Relaxed surfaces of TaN (P-6m2)

Miller indices refer to the conventional cell with roughly a = 2.9 Å, c = 2.9 Å. A slab's termination, or an adsorbate's site, needn't be the most stable one. Unless it was free, the lattice is the bulk crystal's, which may come from another functional.

A (10-10) slab (4 N and 4 Ta atoms), relaxed in r2SCAN with the first 4 atoms held:
8
Lattice="2.8846 0 0 0 2.9361 0 0 0 23.3759" pbc="T T F"
Ta 0 0 6.199
N 1.442 1.468 7.064
Ta 0 1.468 8.743
N 1.442 0 9.59
Ta 0 0 11.303
N 1.442 1.468 12.139
Ta 0 1.468 13.901
N 1.442 0 14.498

A (10-10) slab with H added as an adsorbate (1 H, 20 N and 20 Ta atoms), relaxed in r2SCAN with the first 20 atoms held:
41
Lattice="-5.7692 2.9361 0 -2.8846 -5.8723 0 0 0 23.3759" pbc="T T F"
N -7.211 -2.936 6.391
N -4.327 -2.936 6.391
N -1.442 -2.936 6.391
N -4.327 0 6.391
N -1.442 0 6.391
Ta -2.885 -4.404 6.988
Ta -5.769 -1.468 6.988
Ta -2.885 -1.468 6.988
Ta -5.769 1.468 6.988
Ta -2.885 1.468 6.988
N -4.327 -4.404 8.743
N -7.211 -1.468 8.743
N -4.327 -1.468 8.743
N -1.442 -1.468 8.743
N -4.327 1.468 8.743
Ta -5.769 -2.936 9.59
Ta -2.885 -2.936 9.59
Ta -5.769 0 9.59
Ta -2.885 0 9.59
Ta 0 0 9.59
N -7.212 -2.933 11.299
N -4.326 -2.931 11.301
N -1.442 -2.936 11.308
N -4.327 -0.005 11.301
N -1.441 -0.003 11.299
Ta -2.886 -4.404 12.146
Ta -5.767 1.468 12.147
Ta -2.884 1.468 12.122
Ta -5.766 -1.471 12.164
Ta -2.887 -1.465 12.164
N -4.339 -4.397 13.802
N -7.214 -1.5 13.844
N -1.438 -1.437 13.844
N -4.314 1.461 13.802
N -4.326 -1.468 13.872
Ta -5.775 -3.007 14.676
Ta -2.867 -2.963 14.687
Ta -5.786 0.027 14.689
Ta -2.878 0.072 14.676
Ta -5.769 2.935 14.703
H -1.443 -2.937 15.974

A (10-10) slab with H added as an adsorbate (1 H, 20 N and 20 Ta atoms), relaxed in r2SCAN with the first 20 atoms held:
41
Lattice="-5.7692 2.9361 0 -2.8846 -5.8723 0 0 0 23.3759" pbc="T T F"
Ta -5.769 -2.936 6.199
Ta -2.885 -2.936 6.199
Ta -5.769 0 6.199
Ta -2.885 0 6.199
Ta 0 0 6.199
N -4.327 -4.404 7.064
N -7.211 -1.468 7.064
N -4.327 -1.468 7.064
N -1.442 -1.468 7.064
N -4.327 1.468 7.064
Ta -2.885 -4.404 8.743
Ta -5.769 -1.468 8.743
Ta -2.885 -1.468 8.743
Ta -5.769 1.468 8.743
Ta -2.885 1.468 8.743
N -7.211 -2.936 9.59
N -4.327 -2.936 9.59
N -1.442 -2.936 9.59
N -4.327 0 9.59
N -1.442 0 9.59
Ta -5.77 -2.935 11.297
Ta -2.885 -2.936 11.302
Ta -5.769 0 11.302
Ta -2.883 -0.001 11.297
Ta 0 0 11.299
N -4.326 -4.403 12.136
N -4.327 -1.468 12.135
N -4.328 1.467 12.136
N -7.211 -1.46 12.157
N -1.442 -1.476 12.157
Ta -2.919 -4.432 13.861
Ta -5.741 -1.505 13.863
Ta -2.912 -1.431 13.863
Ta -5.734 1.496 13.861
Ta -2.884 1.468 13.88
N -7.216 -2.932 14.497
N -4.323 -2.933 14.492
N -4.33 -0.004 14.492
N -1.437 -0.004 14.497
N -1.442 -2.936 14.613
H -1.442 -2.936 15.636

A (10-10) slab with N added as an adsorbate (21 N and 20 Ta atoms), relaxed in r2SCAN with the first 20 atoms held:
41
Lattice="-5.7692 2.9361 0 -2.8846 -5.8723 0 0 0 23.3759" pbc="T T F"
N -7.211 -2.936 6.391
N -4.327 -2.936 6.391
N -1.442 -2.936 6.391
N -4.327 0 6.391
N -1.442 0 6.391
Ta -2.885 -4.404 6.988
Ta -5.769 -1.468 6.988
Ta -2.885 -1.468 6.988
Ta -5.769 1.468 6.988
Ta -2.885 1.468 6.988
N -4.327 -4.404 8.743
N -7.211 -1.468 8.743
N -4.327 -1.468 8.743
N -1.442 -1.468 8.743
N -4.327 1.468 8.743
Ta -5.769 -2.936 9.59
Ta -2.885 -2.936 9.59
Ta -5.769 0 9.59
Ta -2.885 0 9.59
Ta 0 0 9.59
N -7.204 -2.924 11.317
N -4.335 -2.949 11.317
N -7.212 -0.005 11.284
N -4.327 0 11.314
N -1.442 0.005 11.284
Ta -2.898 -1.475 12.111
Ta -5.757 1.475 12.111
Ta -2.885 -4.404 12.18
Ta -5.773 -1.466 12.177
Ta -2.882 1.466 12.177
N -1.444 -1.468 13.604
N -4.337 -4.441 13.885
N -4.305 -1.482 13.913
N -7.203 -1.431 13.885
N -4.351 1.482 13.915
Ta -5.771 -2.935 14.681
Ta -2.803 -2.873 14.745
Ta -2.812 -0.097 14.726
Ta -0.084 -0.064 14.746
Ta -5.845 0.096 14.726
N -1.443 -1.467 15.839

A (10-10) slab with N added as an adsorbate (21 N and 20 Ta atoms), relaxed in r2SCAN with the first 20 atoms held:
41
Lattice="-5.7692 2.9361 0 -2.8846 -5.8723 0 0 0 23.3759" pbc="T T F"
N -7.211 -2.936 6.391
N -4.327 -2.936 6.391
N -1.442 -2.936 6.391
N -4.327 0 6.391
N -1.442 0 6.391
Ta -2.885 -4.404 6.988
Ta -5.769 -1.468 6.988
Ta -2.885 -1.468 6.988
Ta -5.769 1.468 6.988
Ta -2.885 1.468 6.988
N -4.327 -4.404 8.743
N -7.211 -1.468 8.743
N -4.327 -1.468 8.743
N -1.442 -1.468 8.743
N -4.327 1.468 8.743
Ta -5.769 -2.936 9.59
Ta -2.885 -2.936 9.59
Ta -5.769 0 9.59
Ta -2.885 0 9.59
Ta 0 0 9.59
N -7.211 -2.949 11.308
N -4.333 -2.942 11.286
N -7.206 0.005 11.286
N -4.328 0.013 11.308
N -1.442 0 11.302
Ta -2.876 -4.411 12.134
Ta -5.769 -1.468 12.122
Ta -2.893 -1.461 12.134
Ta -5.77 1.475 12.171
Ta -2.883 1.462 12.171
N -4.309 -4.372 13.804
N -7.176 -1.474 13.805
N -4.362 -1.462 13.805
N -1.46 -1.5 13.804
N -4.327 1.468 14.023
Ta -2.885 -2.936 14.6
Ta -5.739 -2.876 14.655
Ta -5.8 -0.06 14.655
Ta -2.927 -5.79 14.814
Ta -2.843 -0.082 14.814
N -1.442 0 16.151
